Relaxed crystal structures

PrLuO3 (Pnma), relaxed in PBE:
{"group": "Pnma", "cell": {"a": 6.04, "b": 8.429, "c": 5.794}, "sites": [["Pr", "4c", 0.0543, 0.25, 0.4812], ["Lu", "4a", 0, 0, 0], ["O", "4c", 0.444, 0.25, 0.6273], ["O", "8d", 0.1971, 0.5681, 0.695]]}

LuGaO3 (Pnma), relaxed in PBE:
{"group": "Pnma", "cell": {"a": 5.557, "b": 7.61, "c": 5.234}, "sites": [["Lu", "4c", 0.0709, 0.25, 0.4786], ["Ga", "4a", 0, 0, 0], ["O", "4c", 0.4551, 0.25, 0.6209], ["O", "8d", 0.1931, 0.5613, 0.6916]]}

CaHfO3 (Pnma), relaxed in PBE:
{"group": "Pnma", "cell": {"a": 5.776, "b": 8.034, "c": 5.598}, "sites": [["Ca", "4c", 0.0489, 0.25, 0.4874], ["Hf", "4a", 0, 0, 0], ["O", "4c", 0.4614, 0.25, 0.6041], ["O", "8d", 0.2014, 0.5552, 0.699]]}

NdLuO3 (Pnma), relaxed in PBE:
{"group": "Pnma", "cell": {"a": 6.015, "b": 8.407, "c": 5.759}, "sites": [["Nd", "4c", 0.0549, 0.25, 0.4806], ["Lu", "4a", 0, 0, 0], ["O", "4c", 0.4406, 0.25, 0.6313], ["O", "8d", 0.1958, 0.5701, 0.6933]]}

SmTmO3 (Pnma), relaxed in PBE:
{"group": "Pnma", "cell": {"a": 5.972, "b": 8.405, "c": 5.711}, "sites": [["Sm", "4c", 0.0544, 0.25, 0.4795], ["Tm", "4a", 0, 0, 0], ["O", "4c", 0.4335, 0.25, 0.6386], ["O", "8d", 0.1937, 0.5742, 0.691]]}

ErGaO3 (Pnma), relaxed in PBE:
{"group": "Pnma", "cell": {"a": 5.578, "b": 7.606, "c": 5.257}, "sites": [["Er", "4c", 0.0709, 0.25, 0.4792], ["Ga", "4a", 0, 0, 0], ["O", "4c", 0.4583, 0.25, 0.6165], ["O", "8d", 0.1939, 0.5593, 0.6927]]}

LuCrO3 (Pnma), relaxed in PBE:
{"group": "Pnma", "cell": {"a": 5.536, "b": 7.528, "c": 5.193}, "sites": [["Lu", "4c", 0.0724, 0.25, 0.4785], ["Cr", "4a", 0, 0, 0], ["O", "4c", 0.4575, 0.25, 0.6179], ["O", "8d", 0.1959, 0.5591, 0.6896]]}
